Relaxed structures: F-43m YNiSb(110) on I41/amd HfSiO4(101)

2 cells of YNiSb(110) on 2 of HfSiO4(101), with [001] along [010]; the film is strained by +3.9% and −0.7% in the plane and −0.5% along its normal. The learned potential PET-MAD placed the film on the substrate, for up to three pairs of terminations. DFT then relaxed up to 6 Å on each side of the interface, with the rest of the substrate held and the rest of the film rigid, and the same atoms of each slab alone.

The strained slab of F-43m YNiSb(110) alone (20 Ni, 20 Sb and 20 Y atoms), relaxed in r2SCAN+rVV10:
60
Lattice="-3.8999 5.2712 0 -7.1246 -5.2712 0 0 0 33.6" pbc="T T F"
Y -5.649 -2.875 6.823
Sb -7.637 -0.188 6.758
Y -2.087 -0.239 6.823
Sb -4.075 2.448 6.758
Ni -10.341 -0.259 7.058
Ni -6.779 2.377 7.058
Sb -7.43 -4.194 9.014
Y -9.354 -1.593 9.03
Ni -6.563 -1.64 9.024
Sb -3.867 -1.558 9.013
Y -5.792 1.043 9.03
Ni -3.001 0.996 9.024
Y -5.626 -2.906 11.242
Y -2.064 -0.27 11.242
Ni -10.343 -0.255 11.263
Sb -7.582 -0.262 11.251
Ni -6.781 2.381 11.263
Sb -4.019 2.373 11.251
Sb -7.413 -4.215 13.462
Y -9.363 -1.579 13.462
Ni -6.607 -1.579 13.462
Sb -3.851 -1.579 13.462
Y -5.801 1.056 13.462
Ni -3.045 1.056 13.462
Y -5.632 -2.897 15.682
Ni -10.338 -0.261 15.682
Sb -7.582 -0.261 15.682
Y -2.07 -0.261 15.682
Ni -6.776 2.374 15.682
Sb -4.02 2.374 15.682
Sb -7.413 -4.215 17.902
Y -9.363 -1.579 17.902
Ni -6.607 -1.579 17.902
Sb -3.851 -1.579 17.902
Y -5.801 1.056 17.902
Ni -3.045 1.056 17.902
Y -5.632 -2.897 20.122
Ni -10.338 -0.261 20.122
Sb -7.582 -0.261 20.122
Y -2.07 -0.261 20.122
Ni -6.776 2.374 20.122
Sb -4.02 2.374 20.122
Sb -7.413 -4.215 22.342
Y -9.363 -1.579 22.342
Ni -6.607 -1.579 22.342
Sb -3.851 -1.579 22.342
Y -5.801 1.056 22.342
Ni -3.045 1.056 22.342
Y -5.626 -2.905 24.562
Ni -10.323 -0.282 24.574
Y -2.063 -0.27 24.562
Sb -7.596 -0.247 24.581
Ni -6.76 2.354 24.574
Sb -4.033 2.389 24.581
Ni -6.59 -1.61 26.58
Ni -3.028 1.026 26.58
Y -9.388 -1.552 26.793
Y -5.826 1.083 26.793
Sb -7.468 -4.145 26.852
Sb -3.906 -1.51 26.852
